Relaxed structures from a DFT study of interstitial H near the interface of amorphous Al2O3 on amorphous In3GaZn2O8

They can include metastable forms and reference structures, such as a clean host or a free molecule. Learned potentials proposed many of the starting structures, and made any amorphous part.

A periodic cell (Al52Ga10HIn30O158Zn20, charge -1), relaxed in r2SCAN:
271
Lattice="11 0 0 0 11 0 0 0 26.1985" pbc="T T T"
O 0.3 10.051 0.215
O 7.489 9.426 0.278
In 8.061 3.516 0.502
In 2.479 3.724 0.647
O 5.476 7.107 0.575
Zn 6.87 0.224 0.776
Zn 3.556 0.336 0.77
Ga 5.582 5.185 0.867
O 5.861 2.964 1.006
O 9.082 5.21 1.04
In 3.404 7.43 1.121
In 9.354 9.089 1.131
O 1.256 7.708 1.164
O 3.752 5.212 1.371
In 10.982 6.001 1.478
O 9.114 2.241 1.714
Zn 10.983 2.374 1.653
O 3.231 9.677 1.746
O 3.249 2.023 1.91
Zn 1.293 9.707 1.975
O 0.948 3.963 2.272
O 5.839 0.094 2.438
O 6.39 5.058 2.502
O 9.504 7.484 2.463
O 0.826 0.775 2.605
O 8.852 10.506 2.625
Zn 8.181 5.859 2.684
In 5.321 2.144 2.788
O 4.027 7.308 3.142
H 7.025 7.254 3.082
Zn 4.447 5.243 3.394
Ga 2.322 1.529 3.478
Zn 8.871 2.859 3.522
In 4.312 9.506 3.549
Ga 10.293 0.079 3.624
O 0.636 6.542 3.663
O 0.265 9.449 3.682
O 7.167 2.023 3.903
O 9.414 4.637 4.005
Ga 10.27 7.75 4.189
In 7.29 10.811 4.182
O 3.57 0.409 4.302
O 4.711 3.489 4.256
In 0.677 4.471 4.319
Zn 2.42 7.104 4.293
O 10.019 1.598 4.587
O 5.993 9.267 4.689
O 2.762 5.282 4.758
In 6.545 7.202 4.782
O 1.773 2.588 4.88
O 8.678 7.261 5.207
O 3.017 8.706 5.23
Zn 1.285 9.522 5.376
In 6.388 2.963 5.622
O 8.973 10.243 5.553
O 6.886 5.091 5.676
Zn 4.464 0.538 6.022
O 10.983 8.157 5.979
O 6.552 0.688 6.086
In 3.221 3.852 6.091
In 9.007 5.109 6.071
O 0.156 4.878 6.311
O 5.286 7.028 6.418
In 9.149 1.148 6.466
Zn 1.245 1.593 6.528
O 4.596 2.398 6.645
O 8.206 3.08 6.778
In 9.035 8.522 6.947
O 1.363 10.675 6.88
Zn 0.485 6.588 7.09
In 3.951 8.35 7.144
Zn 5.917 5.475 7.342
O 10.688 1.916 7.548
O 4.399 10.378 7.625
O 2.172 2.897 7.701
O 9.49 6.485 7.736
O 1.884 7.787 7.915
O 4.236 4.749 8.104
O 7.299 8.839 8.078
In 6.5 10.828 8.052
Ga 1.024 9.498 8.216
O 8.422 0.625 8.408
In 4.032 2.606 8.699
O 10.264 9.218 8.82
In 7.821 2.821 8.868
O 5.987 1.769 8.954
O 6.899 4.856 8.956
In 0.431 3.057 9.065
Zn 8.709 5.632 9.271
O 4.431 8.119 9.294
O 9.509 3.875 9.713
Zn 2.364 7.535 9.84
O 1.868 9.705 9.859
In 3.995 10.185 9.888
O 3.267 1.15 10.015
In 6.617 8.229 9.971
In 4.896 5.224 10.065
In 9.324 0.108 10.18
Ga 10.219 8.077 10.349
O 6.109 10.281 10.254
O 10.878 1.416 10.429
O 1.867 3.76 10.388
O 8.564 7.233 10.442
Zn 1.505 0.471 10.671
O 4.671 3.284 10.75
O 0.602 6.952 10.655
Zn 6.006 1.689 10.947
O 7.995 1.687 10.899
O 3.26 6.316 11.072
O 6.071 6.52 11.176
O 9.901 9.541 11.53
Ga 3.029 2.748 11.55
In 9.314 2.954 11.825
In 1.472 5.322 11.848
O 3.756 9.56 12.022
Zn 7.923 6.367 12.139
O 2.126 1.296 12.338
In 4.525 7.509 12.292
O 10.878 4.043 12.441
O 7.993 4.513 12.595
O 6.29 8.609 12.647
O 5.315 1.26 12.691
Zn 5.552 10.38 12.754
O 2.901 4.065 12.854
O 10.031 1.406 13.307
Ga 9.934 8.963 13.298
O 8.718 7.559 13.504
Ga 0.851 1.438 13.609
In 2.468 9.471 13.64
O 0.632 8.377 13.743
O 3.42 7.534 13.995
O 0.949 5.659 14.059
Ga 5.888 2.061 14.213
O 5.689 3.909 14.235
Al 10.982 4.226 14.17
Al 7.542 4.205 14.27
Zn 3.854 4.502 14.348
O 7.697 2.41 14.492
In 7.139 8.519 14.564
O 1.31 10.94 14.578
O 6.338 10.456 14.664
O 0.933 2.871 14.752
O 9.396 9.914 14.818
O 9.458 4.486 15.045
Al 0.75 7.095 14.962
In 9.143 1.069 15.207
O 7.283 5.694 15.34
O 3.06 9.38 15.72
Al 3.637 7.632 15.842
O 5.23 1.568 15.928
O 4.035 5.76 15.888
O 10.204 7.25 15.869
O 5.612 7.671 15.915
Al 8.966 5.967 15.951
O 1.92 6.898 16.236
Al 6.13 0.057 16.283
O 2.988 3.521 16.296
Al 9.748 8.955 16.31
Al 1.81 10.514 16.27
Al 5.76 5.84 16.363
Al 1.22 2.636 16.514
O 8.064 8.452 16.616
O 10.381 2.046 16.698
Al 2.357 5.191 16.682
O 7.817 0.379 16.782
O 2.052 1.133 16.876
O 0.266 9.72 16.934
Al 4.516 2.861 16.954
O 0.621 4.317 17.029
O 5.716 4.172 17.203
Al 9.758 3.579 17.368
O 5.471 9.836 17.376
O 8.867 5.16 17.529
Al 6.512 8.264 17.47
O 8.018 2.877 17.802
O 6.593 6.4 17.943
O 3.842 7.738 17.856
Al 7.241 4.448 18.095
O 2.561 10.247 18.212
Al 7.885 1.223 18.331
Al 4.059 9.395 18.327
O 2.515 5.299 18.441
O 4.181 2.034 18.454
Al 2.515 1.133 18.707
Al 0.803 9.621 18.673
O 1.398 2.576 18.789
Al 2.672 6.963 18.931
O 6.435 0.603 19.142
Al 1.063 4.377 19.069
O 1.287 7.998 19.147
O 10.166 3.495 19.168
O 6.779 8.543 19.226
O 10.111 9.097 19.265
O 9.288 0.885 19.359
O 10.991 5.763 19.426
O 0.749 0.211 19.55
Al 10.847 1.852 19.52
Al 7.16 6.811 19.678
O 7.459 4.74 19.849
Al 9.39 5.042 19.94
Al 10.617 7.443 19.9
Al 5.045 1.548 19.962
O 8.872 6.815 20.03
O 4.474 9.357 20.121
Al 6.324 9.991 20.27
Al 9.427 10.355 20.257
O 3.3 0.892 20.387
O 3.365 6.784 20.54
O 5.865 6.382 20.838
O 1.757 4.319 20.896
O 5.894 2.818 20.959
O 7.915 10.208 21.052
O 0.372 1.904 21.263
Al 6.083 4.623 21.291
Al 4.762 7.76 21.288
O 5.506 0.355 21.352
Al 0.895 0.19 21.466
O 2.015 9.813 21.522
Al 3.728 10.487 21.452
O 9.792 4.633 21.62
Al 2.878 5.495 21.63
O 0.099 7.429 21.615
O 10.352 10.399 21.735
O 6.114 8.765 21.936
Al 1.288 3.101 22.088
O 4.297 4.551 22.158
Al 6.472 1.631 22.313
Al 1.64 8.155 22.392
Al 0.05 5.757 22.526
O 3.559 8.25 22.584
Al 7.489 9.558 22.638
O 8.125 2.276 22.699
O 7.128 4.85 22.79
O 1.826 6.293 22.805
O 2.69 2.398 22.964
Al 8.765 4.101 22.97
O 3.897 10.886 23.259
O 0.961 0.407 23.412
O 0.566 4.038 23.352
Al 10.381 9.993 23.436
O 6.906 0.035 23.509
Al 4.066 3.389 23.482
O 8.906 8.893 23.471
O 5.5 2.357 23.642
O 9.736 5.888 23.75
Al 2.591 0.855 23.865
O 0.672 8.794 23.864
O 4.896 6.358 24.041
Al 6.466 5.73 24.194
Al 4.046 7.832 24.215
Al 8.575 1.591 24.297
Al 5.324 10.701 24.298
Al 9.156 7.37 24.427
O 9.79 0.324 24.568
O 9.272 3.363 24.609
O 7.456 7.082 24.818
O 5.306 9.014 24.787
Al 10.989 3.837 24.992
O 3.895 3.325 25.258
O 2.726 8.002 25.348
Al 0.481 0.584 25.377
O 2.292 0.595 25.541
Al 5.582 2.452 25.511
O 6.478 4.536 25.495
O 7.41 1.732 25.615
Al 0.931 8.378 25.64
O 5.106 0.655 25.767
O 10.161 7.772 25.806
Al 6.469 8.171 25.833
O 0.4 2.311 25.874
O 0.903 4.954 25.993

A periodic cell (Al52Ga10HIn30O158Zn20, charge +1), relaxed in r2SCAN:
271
Lattice="11 0 0 0 11 0 0 0 26.1985" pbc="T T T"
O 7.54 9.457 0.249
O 0.349 10.095 0.22
In 8.195 3.458 0.311
H 8.93 5.98 0.369
In 2.555 3.754 0.632
O 5.566 7.172 0.651
Zn 6.867 0.165 0.848
Zn 3.532 0.342 0.786
O 9.206 5.263 0.961
O 5.942 3.134 1.098
Ga 5.736 5.28 1.06
In 3.497 7.485 1.123
In 9.408 9.153 1.105
O 1.338 7.766 1.185
O 3.857 5.222 1.417
In 0.216 6.038 1.538
Zn 0.07 2.434 1.616
O 9.193 2.419 1.721
O 3.266 9.683 1.759
O 3.261 2.052 1.911
Zn 1.329 9.74 1.979
O 1.018 4.032 2.294
O 9.501 7.477 2.4
O 5.814 0.099 2.462
O 0.843 0.823 2.58
O 8.846 10.574 2.561
O 6.561 5.617 2.745
In 5.319 2.122 2.789
Zn 8.466 5.808 2.872
O 3.962 7.26 3.19
Zn 4.101 5.176 3.423
Ga 10.311 0.114 3.543
Ga 2.33 1.563 3.493
Zn 8.839 2.76 3.563
O 0.231 9.463 3.646
In 4.287 9.486 3.591
O 0.598 6.535 3.668
O 7.145 1.974 3.933
O 9.457 4.534 4.018
Ga 10.206 7.761 4.145
O 4.716 3.529 4.183
O 6.154 8.932 4.224
In 7.255 10.717 4.178
O 3.541 0.397 4.284
In 0.654 4.435 4.367
Zn 2.353 7.132 4.351
O 10.022 1.541 4.609
In 6.368 6.894 4.588
O 2.661 5.289 4.844
O 1.764 2.597 4.905
O 8.533 7.133 4.968
O 2.949 8.752 5.234
Zn 1.177 9.505 5.399
In 6.298 2.893 5.628
O 8.857 10.183 5.56
O 6.843 5.018 5.681
O 10.834 8.119 5.918
O 6.328 0.507 5.989
Zn 4.293 0.531 6.065
In 8.95 4.994 6.092
In 3.127 3.935 6.261
O 0.104 4.869 6.336
O 5.107 6.921 6.276
In 9.169 1.062 6.491
Zn 1.181 1.606 6.548
O 4.503 2.407 6.616
O 8.118 2.968 6.74
In 8.868 8.431 6.861
O 1.146 10.679 6.877
Zn 0.372 6.593 7.101
In 3.885 8.281 7.153
Zn 5.857 5.495 7.334
O 10.606 2.055 7.501
O 4.281 10.326 7.618
O 9.339 6.445 7.655
O 2.12 2.843 7.76
O 1.782 7.78 7.874
O 7.14 8.741 7.978
In 6.421 10.77 8.008
O 4.162 4.734 8.093
Ga 0.922 9.487 8.235
O 8.359 0.553 8.379
In 3.995 2.548 8.72
O 10.164 9.155 8.788
O 5.946 1.722 8.91
In 7.776 2.782 8.855
O 6.823 4.83 8.914
In 0.37 3.035 9.123
Zn 8.629 5.608 9.267
O 4.365 8.053 9.256
O 9.432 3.862 9.709
Zn 2.277 7.515 9.829
In 6.56 8.181 9.934
O 1.803 9.659 9.854
In 3.945 10.123 9.888
O 3.247 1.086 10.014
In 4.817 5.205 10.072
In 9.254 0.074 10.183
O 6.074 10.228 10.184
Ga 10.154 8.055 10.345
O 10.845 1.343 10.368
O 1.838 3.748 10.396
O 8.497 7.21 10.412
O 0.523 6.901 10.606
Zn 1.482 0.442 10.678
O 4.63 3.25 10.727
Zn 5.955 1.629 10.924
O 7.948 1.672 10.869
O 3.199 6.318 11.063
O 6.013 6.5 11.158
O 9.85 9.519 11.518
Ga 2.995 2.752 11.576
In 9.218 2.951 11.864
In 1.424 5.314 11.85
O 3.723 9.54 12.011
Zn 7.869 6.383 12.145
O 2.087 1.3 12.328
In 4.484 7.485 12.303
O 10.835 4.006 12.419
O 7.933 4.526 12.59
O 5.291 1.238 12.684
O 6.245 8.586 12.658
Zn 5.503 10.355 12.799
O 2.892 4.086 12.851
O 9.993 1.394 13.29
Ga 9.906 8.967 13.299
O 8.69 7.564 13.493
Ga 0.812 1.442 13.601
In 2.44 9.471 13.642
O 0.609 8.379 13.724
O 0.899 5.663 14.022
O 3.387 7.534 14.004
Al 10.938 4.227 14.147
Ga 5.869 2.062 14.197
O 5.663 3.906 14.245
Al 7.512 4.218 14.279
Zn 3.831 4.503 14.366
O 7.682 2.413 14.459
In 7.117 8.507 14.573
O 1.289 10.95 14.571
O 0.899 2.881 14.74
O 6.324 10.45 14.668
O 9.384 9.923 14.817
Al 0.733 7.094 14.945
O 9.419 4.5 15.014
In 9.121 1.078 15.209
O 7.258 5.71 15.348
O 3.045 9.393 15.72
Al 3.62 7.642 15.849
O 5.219 1.577 15.92
O 4.025 5.772 15.902
Al 8.95 5.971 15.945
O 10.188 7.254 15.854
O 5.599 7.687 15.938
O 1.9 6.896 16.223
Al 6.117 0.067 16.28
O 2.975 3.531 16.286
Al 9.742 8.958 16.303
Al 1.794 10.529 16.26
Al 5.747 5.857 16.385
Al 1.197 2.648 16.498
O 8.057 8.466 16.622
O 10.359 2.065 16.703
Al 2.35 5.2 16.688
O 7.798 0.4 16.788
O 2.027 1.146 16.878
Al 4.513 2.878 16.943
O 0.26 9.724 16.933
O 0.612 4.321 17.053
O 5.71 4.188 17.222
Al 9.749 3.588 17.407
O 5.475 9.858 17.397
O 8.861 5.169 17.526
Al 6.513 8.283 17.483
O 8.01 2.893 17.837
O 3.835 7.761 17.861
O 6.594 6.417 17.969
Al 7.24 4.469 18.113
O 2.562 10.266 18.221
Al 7.886 1.235 18.338
Al 4.059 9.416 18.335
O 4.175 2.041 18.443
O 2.516 5.312 18.446
Al 2.512 1.144 18.697
Al 0.803 9.623 18.664
O 1.397 2.583 18.813
Al 2.68 6.973 18.935
Al 1.075 4.383 19.077
O 6.438 0.625 19.178
O 10.158 3.505 19.209
O 1.295 8.006 19.158
O 6.797 8.567 19.244
O 10.119 9.099 19.276
O 9.293 0.896 19.368
Al 10.852 1.865 19.534
O 0.004 5.756 19.488
O 0.753 0.215 19.553
Al 7.185 6.837 19.689
Al 5.034 1.571 19.947
O 7.467 4.758 19.879
Al 10.636 7.451 19.921
Al 9.398 5.048 20.004
O 8.89 6.825 20.072
O 4.499 9.392 20.139
Al 6.346 10.024 20.273
Al 9.444 10.365 20.257
O 3.317 0.906 20.398
O 3.403 6.801 20.535
O 1.812 4.321 20.896
O 5.905 6.424 20.878
O 5.871 2.87 20.951
O 7.934 10.234 21.07
O 0.406 1.913 21.281
Al 6.099 4.676 21.308
Al 4.784 7.793 21.281
Al 0.924 0.2 21.429
O 5.53 0.396 21.403
Al 3.756 10.51 21.474
Al 2.917 5.51 21.623
O 0.14 7.444 21.629
O 2.05 9.839 21.562
O 9.763 4.642 21.705
O 10.384 10.421 21.729
O 6.122 8.8 21.968
Al 1.351 3.104 22.084
O 4.334 4.59 22.203
Al 6.419 1.731 22.262
Al 1.679 8.154 22.399
Al 0.108 5.769 22.55
O 3.598 8.255 22.596
Al 7.533 9.531 22.627
O 8.107 2.184 22.737
O 7.145 4.803 22.838
O 1.887 6.309 22.806
O 2.742 2.4 22.99
Al 8.73 3.932 22.955
O 0.646 4.054 23.339
O 3.925 10.896 23.3
O 8.973 8.922 23.441
Al 10.463 10.02 23.422
O 0.955 0.412 23.457
Al 4.104 3.411 23.508
O 6.995 10.983 23.624
O 5.542 2.368 23.693
Al 2.598 0.858 23.878
O 9.986 5.997 23.882
O 0.715 8.796 23.881
O 4.999 6.388 24.126
Al 8.316 1.185 24.233
Al 6.566 5.752 24.242
Al 4.093 7.835 24.217
Al 5.337 10.716 24.347
Al 9.278 7.452 24.401
O 9.774 0.276 24.592
O 9.277 3.528 24.626
O 7.58 7.111 24.85
O 5.334 9.031 24.819
Al 0.008 3.947 24.953
O 3.978 3.375 25.293
Al 0.472 0.647 25.367
O 2.78 8.014 25.363
O 2.296 0.685 25.565
Al 5.585 2.467 25.599
O 6.646 4.689 25.65
Al 0.987 8.412 25.646
O 7.391 1.695 25.653
O 5.112 0.683 25.825
O 0.373 2.38 25.848
Al 6.526 8.188 25.823
O 10.204 7.813 25.858
O 0.987 4.987 26.014

A periodic cell (Al52Ga10HIn30O158Zn20, charge +1), relaxed in r2SCAN:
271
Lattice="11 0 0 0 11 0 0 0 26.1985" pbc="T T T"
Ga 5.082 5.143 0.07
O 0.346 10.082 0.185
O 7.493 9.393 0.305
In 8.102 3.597 0.443
In 2.375 3.672 0.68
O 5.558 7.011 0.694
Zn 6.982 0.215 0.823
Zn 3.612 0.338 0.793
O 5.911 3.215 1
O 9.085 5.256 1.081
In 9.384 9.108 1.115
In 3.379 7.491 1.153
O 1.236 7.76 1.18
O 3.671 5.243 1.297
In 0.008 6.04 1.453
O 9.072 2.289 1.693
Zn 10.94 2.343 1.657
O 3.245 9.688 1.755
O 3.256 2.048 1.907
Zn 1.298 9.771 1.968
H 6.202 6.602 2.248
O 0.902 3.947 2.276
O 5.833 0.161 2.395
O 9.448 7.526 2.473
O 0.825 0.783 2.596
O 8.848 10.559 2.562
In 5.356 2.189 2.708
Zn 8.429 5.794 2.832
O 6.493 6.046 3.015
O 3.906 7.29 3.149
Zn 4.285 5.282 3.33
Ga 2.317 1.547 3.484
Zn 8.877 2.783 3.537
Ga 10.279 0.063 3.62
O 0.578 6.517 3.64
In 4.246 9.479 3.604
O 0.257 9.45 3.671
O 7.161 2.014 3.912
O 4.84 3.62 4.085
O 9.411 4.558 4.071
Ga 10.242 7.767 4.174
In 7.249 10.788 4.152
O 3.516 0.381 4.301
In 0.663 4.445 4.325
Zn 2.33 7.102 4.345
O 6.118 9.038 4.294
O 10.047 1.572 4.595
O 2.718 5.268 4.76
O 1.784 2.605 4.89
In 6.505 7.089 4.891
O 8.613 7.218 5.113
O 2.964 8.711 5.248
Zn 1.229 9.533 5.402
O 8.92 10.231 5.511
In 6.326 2.976 5.589
O 6.892 5.089 5.77
O 10.916 8.137 5.949
Zn 4.345 0.589 6.045
O 6.379 0.566 5.997
In 9.01 5.007 6.143
In 3.098 3.989 6.261
O 0.184 4.881 6.322
O 5.11 6.951 6.406
In 9.165 1.107 6.473
Zn 1.195 1.621 6.524
O 4.523 2.484 6.562
O 8.131 2.997 6.747
In 8.98 8.487 6.918
O 1.199 10.697 6.89
Zn 0.431 6.597 7.118
In 3.87 8.334 7.192
Zn 5.858 5.472 7.4
O 10.625 2.073 7.485
O 4.31 10.375 7.614
O 2.142 2.846 7.75
O 9.429 6.449 7.709
O 1.817 7.797 7.914
O 7.195 8.759 7.968
In 6.45 10.785 7.998
O 4.159 4.741 8.132
Ga 0.96 9.508 8.245
O 8.389 0.564 8.373
In 4.021 2.562 8.694
O 10.199 9.175 8.798
O 5.958 1.731 8.898
In 7.79 2.79 8.857
O 6.848 4.822 8.967
In 0.393 3.036 9.114
Zn 8.659 5.609 9.287
O 4.388 8.109 9.295
O 9.458 3.859 9.714
Zn 2.304 7.544 9.866
In 6.58 8.199 9.927
O 1.833 9.677 9.868
In 3.979 10.167 9.907
O 3.252 1.118 10.01
In 4.834 5.197 10.113
In 9.261 0.083 10.188
O 6.116 10.253 10.181
O 10.854 1.351 10.366
O 1.851 3.751 10.395
O 8.513 7.226 10.415
Ga 10.175 8.059 10.35
O 0.548 6.918 10.631
Zn 1.487 0.448 10.678
O 4.654 3.24 10.73
Zn 5.975 1.64 10.922
O 7.961 1.681 10.869
O 3.222 6.326 11.078
O 6.034 6.515 11.162
O 9.87 9.526 11.519
Ga 3.011 2.738 11.558
In 9.245 2.956 11.854
In 1.447 5.312 11.854
O 3.748 9.559 12.022
Zn 7.883 6.384 12.142
O 2.105 1.288 12.327
In 4.509 7.505 12.303
O 10.851 4.018 12.425
O 7.964 4.529 12.598
O 5.31 1.243 12.684
O 6.274 8.601 12.652
O 2.914 4.074 12.837
Zn 5.529 10.365 12.806
O 10.01 1.391 13.279
Ga 9.928 8.959 13.294
O 8.713 7.556 13.492
Ga 0.826 1.434 13.593
In 2.457 9.476 13.644
O 0.629 8.376 13.727
O 0.931 5.657 14.034
O 3.402 7.541 14
Ga 5.889 2.059 14.199
O 5.685 3.904 14.241
Al 10.964 4.224 14.153
Al 7.532 4.21 14.278
Zn 3.848 4.487 14.355
O 7.702 2.409 14.46
In 7.144 8.511 14.566
O 1.299 10.948 14.575
O 0.933 2.875 14.723
O 6.348 10.452 14.671
O 9.399 9.914 14.811
Al 0.755 7.091 14.949
O 9.454 4.483 15.046
In 9.139 1.066 15.197
O 7.287 5.694 15.353
O 3.057 9.388 15.726
Al 3.636 7.636 15.842
O 5.244 1.57 15.922
O 4.04 5.765 15.887
O 10.21 7.252 15.858
O 5.614 7.68 15.919
Al 8.975 5.968 15.954
O 1.919 6.889 16.23
Al 6.142 0.062 16.285
O 3.001 3.517 16.274
Al 9.757 8.957 16.302
Al 1.806 10.524 16.263
Al 5.761 5.849 16.369
Al 1.226 2.632 16.476
O 8.073 8.455 16.613
O 10.392 2.043 16.674
Al 2.372 5.186 16.677
O 7.83 0.379 16.785
O 2.057 1.139 16.878
Al 4.531 2.864 16.944
O 0.27 9.727 16.935
O 0.642 4.3 17.035
O 5.724 4.178 17.208
Al 9.781 3.572 17.364
O 5.486 9.849 17.391
O 8.895 5.163 17.538
Al 6.524 8.274 17.466
O 8.039 2.88 17.79
O 6.612 6.412 17.943
O 3.848 7.747 17.853
Al 7.262 4.45 18.075
O 2.574 10.261 18.229
Al 7.92 1.229 18.327
Al 4.067 9.402 18.324
O 4.197 2.031 18.447
O 2.54 5.292 18.436
Al 2.535 1.139 18.701
Al 0.808 9.621 18.667
O 1.42 2.565 18.825
Al 2.674 6.962 18.911
Al 1.095 4.364 19.065
O 1.296 8.001 19.143
O 6.465 0.624 19.155
O 10.186 3.486 19.17
O 6.808 8.56 19.227
O 10.123 9.095 19.276
O 9.313 0.893 19.376
O 0.033 5.752 19.448
O 0.763 0.193 19.577
Al 10.876 1.852 19.551
Al 7.192 6.829 19.659
O 7.47 4.73 19.835
Al 9.419 5.035 19.921
Al 10.641 7.44 19.9
Al 5.062 1.565 19.953
O 8.899 6.803 20.024
O 4.511 9.37 20.132
Al 6.367 10.023 20.243
Al 9.462 10.361 20.27
O 3.317 0.911 20.407
O 3.373 6.808 20.523
O 5.886 6.402 20.816
O 1.827 4.303 20.905
O 5.873 2.836 20.978
O 7.941 10.214 21.065
Al 6.127 4.639 21.219
Al 4.786 7.783 21.245
O 0.43 1.89 21.296
O 5.534 0.364 21.36
Al 0.951 0.168 21.459
Al 3.784 10.518 21.452
O 9.818 4.627 21.611
Al 2.903 5.52 21.619
O 0.122 7.428 21.62
O 2.093 9.793 21.572
O 10.399 10.399 21.748
O 6.132 8.747 21.988
Al 1.35 3.097 22.101
O 4.356 4.656 22.221
Al 6.466 1.641 22.319
Al 1.67 8.128 22.401
Al 0.064 5.751 22.513
O 3.627 8.111 22.632
Al 7.514 9.563 22.643
O 8.12 2.277 22.71
O 7.183 4.887 22.695
O 1.837 6.274 22.812
Al 8.788 4.069 22.935
O 2.752 2.436 23.047
O 0.585 4.031 23.342
O 3.949 10.852 23.283
O 1.018 0.4 23.447
Al 10.421 10.002 23.444
O 6.932 0.03 23.549
Al 4.128 3.45 23.493
O 8.941 8.913 23.479
O 5.508 2.36 23.669
O 9.765 5.888 23.761
Al 2.655 0.847 23.872
O 0.701 8.783 23.871
Al 6.57 5.75 24.091
Al 8.581 1.572 24.299
Al 4.063 7.787 24.274
Al 5.361 10.671 24.349
O 4.909 6.237 24.445
Al 9.195 7.389 24.408
O 9.828 0.347 24.57
O 9.287 3.36 24.603
O 7.473 7.106 24.775
O 5.303 8.974 24.866
Al 10.997 3.863 24.969
O 4.047 3.595 25.311
O 6.605 4.481 25.309
Al 0.536 0.62 25.354
O 2.735 7.983 25.381
Al 5.704 2.458 25.515
O 2.358 0.685 25.562
Al 0.938 8.4 25.642
O 7.446 1.735 25.654
O 5.141 0.703 25.784
O 10.173 7.779 25.815
O 0.445 2.352 25.887
Al 6.491 8.117 25.882
O 0.894 4.979 25.988
